Relaxed structures from a DFT study of interstitial F at the 90° Shockley partial in Ge (Fd-3m)

They can include metastable forms and reference structures, such as a clean host or a free molecule. Learned potentials proposed many of the starting structures, and made any amorphous part.

The defect in the dipole's cell (FGe576, charge -1), relaxed in r2SCAN:
577
Lattice="19.6782 -19.7375 0.0104 21.9969 19.7375 -0.0297 0 0 16.0607" pbc="T T T"
Ge 20.506 -16.857 0.014
Ge 22.787 -16.021 0.014
Ge 15.735 -13.572 0.008
Ge 22.697 -13.563 0.009
Ge 18.053 -12.742 0.011
Ge 24.976 -12.696 0.006
Ge 11.008 -10.302 0.015
Ge 18.023 -10.274 0.008
Ge 24.95 -10.253 0.003
Ge 20.344 -9.454 0.006
Ge 20.377 -6.991 0.007
Ge 27.272 -6.994 -0.006
Ge 15.733 -6.163 0.001
Ge 22.701 -6.166 0.003
Ge 29.579 -6.191 0.017
Ge 8.614 -6.147 0.007
Ge 15.836 -3.693 0.001
Ge 22.807 -3.703 0.004
Ge 29.616 -3.746 0.024
Ge 3.829 -2.879 0.02
Ge 18.209 -2.882 0.001
Ge 25.139 -2.879 -0.006
Ge 18.524 -0.429 0.008
Ge 1.129 0.413 0.031
Ge 35.524 2.817 -0.004
Ge 7.676 2.915 -0.006
Ge 21.156 2.868 0
Ge 14.36 3.017 0.015
Ge 30.636 3.573 0.023
Ge 23.504 3.698 -0.002
Ge 37.829 3.698 -0.01
Ge 16.663 3.763 0.002
Ge 30.65 6.077 0.014
Ge 16.723 6.2 0.005
Ge 23.613 6.161 -0.003
Ge 32.998 6.93 -0.015
Ge 19.029 7.005 -0.002
Ge 25.956 6.969 -0.002
Ge 25.984 9.44 -0.004
Ge 12.161 9.457 -0.014
Ge 19.048 9.453 0.001
Ge 14.46 10.255 0.023
Ge 21.352 10.28 -0.007
Ge 28.318 10.257 0.008
Ge 21.315 12.738 -0.009
Ge 28.291 12.735 -0.005
Ge 16.722 13.507 -0.013
Ge 23.62 13.563 -0.011
Ge 23.522 16.024 -0.013
Ge 18.895 16.836 -0.016
Ge 3.495 -0.415 0.082
Ge 7.952 0.447 0.071
Ge 14.433 12.688 0.058
Ge 31.923 -2.972 0.157
Ge 13.927 0.639 0.273
Ge 32.478 -0.62 0.661
Ge 11.607 0.647 1.303
Ge 34.782 -0.629 1.724
Ge 11.046 2.999 1.84
Ge 12.199 -6.086 1.942
Ge 12.235 -3.581 1.873
Ge 24.342 0.403 1.936
Ge 8.718 7.066 1.937
Ge 17.046 -16.856 2.02
Ge 19.341 -16.019 2.024
Ge 19.236 -13.561 2.017
Ge 26.127 -13.529 1.998
Ge 14.505 -12.802 2.015
Ge 21.538 -12.735 2.014
Ge 14.502 -10.304 2.009
Ge 21.505 -10.277 2.01
Ge 28.379 -10.25 1.982
Ge 16.841 -9.468 2.018
Ge 30.692 -9.495 2.002
Ge 9.84 -9.441 2.024
Ge 23.808 -9.441 2.012
Ge 30.685 -7.076 2.009
Ge 16.877 -6.988 2.021
Ge 23.837 -6.989 2.01
Ge 9.845 -6.93 2.011
Ge 19.222 -6.173 2.016
Ge 26.146 -6.17 2.003
Ge 5.034 -3.69 2.033
Ge 19.329 -3.705 2.02
Ge 26.24 -3.716 2.005
Ge 35.22 -3.017 2.01
Ge 21.678 -2.877 2.008
Ge 28.552 -2.912 2.04
Ge 7.356 -2.829 2.042
Ge 14.68 -2.819 1.986
Ge 21.97 -0.422 1.989
Ge 28.812 -0.449 1.959
Ge 17.493 0.422 2.037
Ge 39.367 0.416 1.987
Ge 4.268 2.884 2.014
Ge 17.721 2.879 2.014
Ge 24.662 2.857 1.993
Ge 34.17 3.522 1.995
Ge 27.058 3.639 1.986
Ge 20.043 3.703 2.009
Ge 6.512 3.766 1.98
Ge 13.274 3.897 1.996
Ge 34.159 6.045 1.989
Ge 27.132 6.122 1.995
Ge 20.148 6.161 2.006
Ge 13.301 6.302 2.01
Ge 29.495 6.917 2.036
Ge 15.611 7.034 2.014
Ge 22.468 6.992 2.004
Ge 29.508 9.422 2.014
Ge 15.613 9.461 2.026
Ge 22.501 9.455 2.004
Ge 17.905 10.28 2.009
Ge 24.823 10.277 2.001
Ge 17.865 12.723 2.008
Ge 24.796 12.745 2
Ge 20.152 13.556 2.001
Ge 27.116 13.579 2.002
Ge 20.05 16.007 1.992
Ge 22.329 16.846 1.993
Ge 22.017 19.309 2.003
Ge 32.972 -6.278 2.103
Ge 15.18 -0.388 2.083
Ge 4.671 0.432 2.088
Ge 31.705 2.761 2.113
Ge 32.954 -3.854 2.162
Ge 7.086 -0.357 2.196
Ge 31.109 0.347 2.418
Ge 11.743 -0.359 3.607
Ge 35.753 0.347 3.827
Ge 11.132 -2.767 3.908
Ge 38.171 -0.437 3.937
Ge 27.667 0.379 3.937
Ge 9.89 3.853 3.861
Ge 9.876 6.276 3.921
Ge 20.516 -16.853 4.03
Ge 22.794 -16.013 4.031
Ge 15.727 -13.589 4.02
Ge 22.693 -13.562 4.022
Ge 18.048 -12.756 4.022
Ge 24.98 -12.73 4.016
Ge 11.007 -10.309 4.026
Ge 18.023 -10.288 4.02
Ge 24.942 -10.286 4.014
Ge 20.344 -9.464 4.018
Ge 27.234 -9.466 3.997
Ge 13.336 -9.434 4.008
Ge 20.379 -7.002 4.018
Ge 27.237 -7.039 4.009
Ge 13.352 -6.929 3.984
Ge 29.546 -6.306 4.013
Ge 22.698 -6.169 4.016
Ge 8.683 -6.057 4.029
Ge 15.715 -6.134 4.026
Ge 29.572 -3.9 4.026
Ge 36.331 -3.771 4.045
Ge 15.79 -3.652 4.033
Ge 22.804 -3.711 4.012
Ge 8.671 -3.536 4.022
Ge 3.8 -2.889 4.031
Ge 18.185 -2.866 4.028
Ge 25.126 -2.886 4.007
Ge 3.477 -0.425 4.037
Ge 25.352 -0.428 3.984
Ge 1.15 0.422 4.011
Ge 20.874 0.414 4.031
Ge 28.167 2.811 4.036
Ge 35.484 2.82 3.978
Ge 14.296 2.906 3.98
Ge 21.167 2.869 4.013
Ge 7.625 3.014 4.014
Ge 16.608 3.71 4.017
Ge 23.516 3.696 4.001
Ge 37.808 3.679 3.989
Ge 16.7 6.164 4.02
Ge 23.624 6.164 4.005
Ge 33 6.918 4.009
Ge 19.011 6.982 4.012
Ge 25.97 6.976 4
Ge 12.163 7.071 4.014
Ge 19.038 9.433 4.011
Ge 12.155 9.49 4.021
Ge 26.003 9.457 4.003
Ge 14.468 10.245 4.041
Ge 21.341 10.269 4.012
Ge 28.342 10.293 4.012
Ge 21.305 12.727 4.009
Ge 28.338 12.79 4.004
Ge 16.719 13.524 4.026
Ge 23.609 13.552 4.005
Ge 23.502 16.01 4
Ge 18.899 16.848 3.999
Ge 18.502 -0.413 4.084
Ge 14.037 0.444 4.062
Ge 30.645 6.074 4.08
Ge 14.449 12.666 4.076
Ge 31.801 -3.001 4.186
Ge 30.615 3.568 4.155
Ge 8.053 0.625 4.299
Ge 31.237 -0.648 4.727
Ge 10.363 0.638 5.341
Ge 28.914 -0.645 5.753
Ge 39.348 0.407 5.945
Ge 10.925 2.98 5.87
Ge 17.02 -16.866 6.033
Ge 19.323 -16.033 6.035
Ge 19.225 -13.572 6.034
Ge 26.125 -13.513 6.038
Ge 14.553 -12.748 6.028
Ge 21.53 -12.746 6.032
Ge 14.528 -10.269 6.013
Ge 21.494 -10.289 6.029
Ge 28.387 -10.26 6
Ge 16.861 -9.452 6.025
Ge 23.797 -9.461 6.021
Ge 30.686 -9.462 6.037
Ge 9.838 -9.445 6.034
Ge 16.892 -6.982 6.021
Ge 23.818 -7.013 6.024
Ge 30.681 -7.041 6.045
Ge 9.844 -6.94 6.032
Ge 19.234 -6.17 6.024
Ge 26.123 -6.206 6.017
Ge 12.193 -6.094 6.008
Ge 26.184 -3.77 6.02
Ge 5.016 -3.712 6.027
Ge 19.344 -3.709 6.022
Ge 12.223 -3.591 5.984
Ge 28.487 -3.024 6.008
Ge 21.691 -2.877 6.021
Ge 35.169 -2.919 6.032
Ge 7.318 -2.825 6.019
Ge 21.985 -0.424 6.031
Ge 34.89 -0.45 5.956
Ge 24.317 0.42 6.011
Ge 4.273 2.897 6.028
Ge 17.707 2.871 6.027
Ge 24.637 2.873 6.02
Ge 13.235 3.741 5.997
Ge 20.039 3.695 6.018
Ge 27.01 3.681 6.022
Ge 34.312 3.657 6.024
Ge 6.523 3.79 6.042
Ge 34.229 6.135 6.013
Ge 13.269 6.187 6.006
Ge 20.145 6.157 6.019
Ge 27.113 6.152 6.02
Ge 8.734 7.045 5.955
Ge 15.576 6.989 6.028
Ge 22.47 6.981 6.015
Ge 15.595 9.429 6.046
Ge 22.5 9.444 6.015
Ge 29.498 9.449 6.027
Ge 17.897 10.246 6.02
Ge 24.823 10.263 6.013
Ge 17.869 12.689 6.017
Ge 24.79 12.731 6.01
Ge 20.148 13.556 6.014
Ge 27.108 13.559 6.011
Ge 20.055 16.015 6.012
Ge 22.338 16.85 6.009
Ge 22.037 19.318 5.983
Ge 32.979 -6.266 6.089
Ge 32.952 -3.844 6.147
Ge 14.635 -2.817 6.066
Ge 6.806 -0.387 6.128
Ge 4.503 0.43 6.068
Ge 17.323 0.427 6.094
Ge 29.468 6.96 6.053
Ge 14.896 -0.349 6.202
Ge 31.983 2.804 6.157
Ge 32.61 0.387 6.447
Ge 10.231 -0.392 7.62
Ge 10.853 -2.805 7.915
Ge 27.939 0.343 7.852
Ge 36.037 0.381 7.929
Ge 9.892 3.84 7.911
Ge 20.506 -16.858 8.046
Ge 22.787 -16.021 8.043
Ge 15.737 -13.569 8.043
Ge 22.697 -13.563 8.039
Ge 18.055 -12.741 8.043
Ge 24.976 -12.696 8.036
Ge 11.008 -10.298 8.043
Ge 18.024 -10.273 8.039
Ge 24.95 -10.254 8.033
Ge 13.346 -9.458 8.024
Ge 20.345 -9.453 8.037
Ge 27.251 -9.435 8.008
Ge 13.379 -6.97 7.999
Ge 20.377 -6.99 8.037
Ge 27.271 -6.995 8.025
Ge 15.734 -6.162 8.031
Ge 22.701 -6.165 8.033
Ge 29.578 -6.192 8.047
Ge 8.614 -6.147 8.039
Ge 36.322 -3.797 8.014
Ge 8.529 -3.67 8.027
Ge 15.836 -3.692 8.031
Ge 22.807 -3.703 8.033
Ge 18.209 -2.881 8.031
Ge 25.138 -2.878 8.025
Ge 18.524 -0.428 8.038
Ge 25.518 -0.432 7.955
Ge 38.343 -0.432 7.993
Ge 20.858 0.415 8.019
Ge 28.219 2.812 7.983
Ge 35.53 2.825 8.031
Ge 7.676 2.915 8.025
Ge 21.155 2.868 8.03
Ge 14.36 3.017 8.046
Ge 23.502 3.699 8.029
Ge 37.834 3.701 8.028
Ge 16.663 3.763 8.033
Ge 30.651 6.076 8.04
Ge 16.723 6.2 8.036
Ge 23.612 6.161 8.028
Ge 9.868 6.262 7.965
Ge 32.997 6.936 8.016
Ge 12.166 7.036 8.008
Ge 19.029 7.005 8.028
Ge 25.955 6.97 8.031
Ge 25.984 9.44 8.027
Ge 12.161 9.457 8.016
Ge 19.048 9.453 8.031
Ge 21.352 10.28 8.023
Ge 28.318 10.258 8.039
Ge 21.315 12.738 8.021
Ge 28.29 12.736 8.025
Ge 16.721 13.506 8.015
Ge 23.62 13.563 8.019
Ge 23.522 16.024 8.018
Ge 18.893 16.836 8.018
Ge 29.613 -3.747 8.057
Ge 3.829 -2.879 8.05
Ge 3.495 -0.415 8.112
Ge 1.129 0.413 8.063
Ge 7.952 0.447 8.101
Ge 30.634 3.574 8.113
Ge 14.46 10.255 8.054
Ge 14.433 12.688 8.089
Ge 31.923 -2.981 8.189
Ge 13.927 0.64 8.304
Ge 32.483 -0.642 8.728
Ge 11.607 0.647 9.334
Ge 34.792 -0.631 9.76
Ge 12.236 -3.581 9.904
Ge 11.045 2.999 9.871
Ge 19.236 -13.562 10.049
Ge 26.127 -13.529 10.028
Ge 21.537 -12.736 10.044
Ge 14.507 -10.3 10.04
Ge 21.504 -10.278 10.041
Ge 28.379 -10.25 10.012
Ge 16.844 -9.464 10.049
Ge 30.692 -9.495 10.032
Ge 23.807 -9.443 10.042
Ge 30.684 -7.076 10.04
Ge 23.835 -6.991 10.04
Ge 9.845 -6.931 10.041
Ge 19.223 -6.172 10.047
Ge 26.143 -6.173 10.033
Ge 12.2 -6.086 9.972
Ge 19.33 -3.704 10.05
Ge 26.236 -3.72 10.035
Ge 35.223 -3.019 10.041
Ge 21.679 -2.877 10.039
Ge 14.681 -2.819 10.017
Ge 28.817 -0.458 9.975
Ge 21.97 -0.421 10.019
Ge 24.342 0.404 9.968
Ge 39.364 0.416 10.031
Ge 4.266 2.884 10.044
Ge 17.721 2.879 10.045
Ge 24.662 2.858 10.023
Ge 34.177 3.539 10.019
Ge 27.058 3.638 10.017
Ge 20.043 3.703 10.04
Ge 6.511 3.766 10.01
Ge 13.274 3.897 10.027
Ge 27.133 6.121 10.026
Ge 34.169 6.054 10.01
Ge 20.148 6.161 10.036
Ge 13.301 6.302 10.041
Ge 15.611 7.034 10.044
Ge 22.469 6.992 10.034
Ge 8.718 7.066 9.967
Ge 29.509 9.421 10.043
Ge 22.501 9.454 10.034
Ge 17.905 10.28 10.039
Ge 24.823 10.278 10.032
Ge 17.865 12.723 10.038
Ge 24.795 12.745 10.031
Ge 20.153 13.555 10.03
Ge 27.116 13.578 10.033
Ge 20.05 16.005 10.025
Ge 22.329 16.847 10.022
Ge 22.013 19.309 10.032
Ge 17.044 -16.855 10.065
Ge 19.338 -16.021 10.054
Ge 14.511 -12.794 10.051
Ge 9.841 -9.441 10.055
Ge 16.878 -6.985 10.051
Ge 32.971 -6.278 10.135
Ge 5.034 -3.69 10.064
Ge 28.544 -2.914 10.07
Ge 7.356 -2.829 10.073
Ge 15.18 -0.388 10.114
Ge 4.67 0.432 10.118
Ge 17.494 0.421 10.068
Ge 29.497 6.918 10.064
Ge 15.612 9.461 10.056
Ge 32.955 -3.855 10.199
Ge 7.085 -0.358 10.226
Ge 31.759 2.726 10.184
Ge 31.098 0.349 10.463
Ge 11.743 -0.36 11.638
Ge 11.132 -2.768 11.939
Ge 35.714 0.361 11.856
F 33.234 1.447 11.942
Ge 9.889 3.852 11.892
Ge 15.734 -13.596 12.05
Ge 24.979 -12.731 12.046
Ge 24.94 -10.288 12.045
Ge 20.346 -9.462 12.049
Ge 27.232 -9.468 12.028
Ge 13.336 -9.434 12.038
Ge 20.38 -7 12.048
Ge 27.235 -7.041 12.039
Ge 13.353 -6.929 12.015
Ge 29.543 -6.307 12.043
Ge 22.699 -6.168 12.046
Ge 22.805 -3.71 12.042
Ge 25.126 -2.885 12.038
Ge 25.358 -0.427 12.013
Ge 38.143 -0.437 11.968
Ge 1.148 0.421 12.041
Ge 27.674 0.371 11.96
Ge 35.439 2.802 12.002
Ge 14.296 2.906 12.011
Ge 21.169 2.869 12.044
Ge 7.624 3.014 12.044
Ge 16.608 3.71 12.048
Ge 23.518 3.695 12.032
Ge 37.777 3.672 12.02
Ge 16.7 6.164 12.05
Ge 23.625 6.163 12.036
Ge 9.875 6.276 11.951
Ge 33.004 6.914 12.035
Ge 19.011 6.982 12.042
Ge 25.972 6.975 12.03
Ge 12.162 7.071 12.045
Ge 19.038 9.434 12.041
Ge 26.004 9.456 12.034
Ge 21.341 10.269 12.042
Ge 28.343 10.291 12.042
Ge 21.305 12.726 12.039
Ge 28.339 12.788 12.035
Ge 23.608 13.553 12.036
Ge 23.501 16.01 12.03
Ge 18.905 16.855 12.03
Ge 20.513 -16.854 12.061
Ge 22.792 -16.014 12.062
Ge 22.692 -13.563 12.053
Ge 18.048 -12.752 12.052
Ge 11.008 -10.313 12.056
Ge 18.025 -10.286 12.05
Ge 8.684 -6.059 12.06
Ge 15.715 -6.134 12.056
Ge 29.569 -3.903 12.055
Ge 36.34 -3.772 12.074
Ge 15.791 -3.652 12.064
Ge 8.671 -3.537 12.053
Ge 3.799 -2.889 12.061
Ge 18.186 -2.866 12.059
Ge 3.475 -0.425 12.067
Ge 18.504 -0.412 12.116
Ge 14.037 0.444 12.093
Ge 20.876 0.413 12.063
Ge 28.174 2.808 12.062
Ge 30.646 6.07 12.106
Ge 12.154 9.49 12.052
Ge 14.467 10.246 12.072
Ge 14.449 12.667 12.108
Ge 16.72 13.524 12.056
Ge 31.796 -3.002 12.22
Ge 30.618 3.567 12.178
Ge 8.052 0.625 12.33
Ge 31.229 -0.648 12.747
Ge 10.362 0.638 13.372
Ge 28.918 -0.656 13.781
Ge 10.924 2.98 13.9
Ge 14.529 -10.269 14.043
Ge 28.387 -10.26 14.03
Ge 26.121 -6.209 14.047
Ge 12.193 -6.095 14.039
Ge 12.223 -3.591 14.014
Ge 28.48 -3.03 14.038
Ge 7.318 -2.826 14.049
Ge 34.897 -0.46 13.984
Ge 24.324 0.419 14.042
Ge 39.346 0.406 13.962
Ge 13.235 3.741 14.027
Ge 20.04 3.695 14.048
Ge 27.016 3.678 14.048
Ge 34.313 3.659 14.047
Ge 27.116 6.149 14.049
Ge 34.233 6.132 14.044
Ge 13.269 6.187 14.036
Ge 20.145 6.158 14.049
Ge 8.734 7.045 13.986
Ge 22.471 6.981 14.045
Ge 22.5 9.444 14.046
Ge 24.823 10.263 14.043
Ge 17.869 12.689 14.048
Ge 24.789 12.731 14.04
Ge 20.149 13.555 14.045
Ge 27.108 13.559 14.041
Ge 20.057 16.012 14.039
Ge 22.338 16.851 14.039
Ge 22.034 19.319 14.013
Ge 17.016 -16.865 14.05
Ge 19.319 -16.035 14.067
Ge 19.224 -13.574 14.063
Ge 26.125 -13.513 14.069
Ge 14.555 -12.747 14.053
Ge 21.528 -12.747 14.062
Ge 21.493 -10.29 14.06
Ge 16.861 -9.451 14.054
Ge 23.796 -9.462 14.052
Ge 30.686 -9.461 14.067
Ge 9.84 -9.449 14.065
Ge 16.893 -6.981 14.052
Ge 23.817 -7.015 14.054
Ge 30.681 -7.04 14.075
Ge 9.845 -6.943 14.063
Ge 32.979 -6.264 14.12
Ge 19.235 -6.17 14.054
Ge 26.18 -3.774 14.05
Ge 5.016 -3.712 14.058
Ge 19.345 -3.708 14.053
Ge 21.692 -2.876 14.052
Ge 35.175 -2.924 14.061
Ge 14.635 -2.818 14.097
Ge 21.99 -0.424 14.063
Ge 4.501 0.429 14.098
Ge 17.323 0.427 14.125
Ge 32 2.784 14.145
Ge 4.272 2.897 14.058
Ge 17.708 2.871 14.058
Ge 24.641 2.872 14.051
Ge 6.522 3.79 14.073
Ge 15.576 6.989 14.059
Ge 29.471 6.957 14.081
Ge 15.595 9.429 14.076
Ge 29.499 9.445 14.059
Ge 17.897 10.247 14.051
Ge 32.954 -3.842 14.178
Ge 6.805 -0.387 14.159
Ge 14.897 -0.349 14.232
Ge 32.63 0.395 14.425
Ge 10.231 -0.393 15.65
Ge 10.853 -2.805 15.945
Ge 27.951 0.34 15.878
Ge 9.892 3.84 15.941
Ge 27.251 -9.434 16.039
Ge 13.379 -6.971 16.03
Ge 36.323 -3.798 16.044
Ge 25.525 -0.433 15.988
Ge 38.345 -0.433 16.013
Ge 20.859 0.415 16.048
Ge 36.039 0.376 15.958
Ge 28.219 2.81 16.016
Ge 9.868 6.262 15.995
Ge 12.166 7.036 16.038
Ge 13.346 -9.46 16.053
Ge 8.529 -3.671 16.057
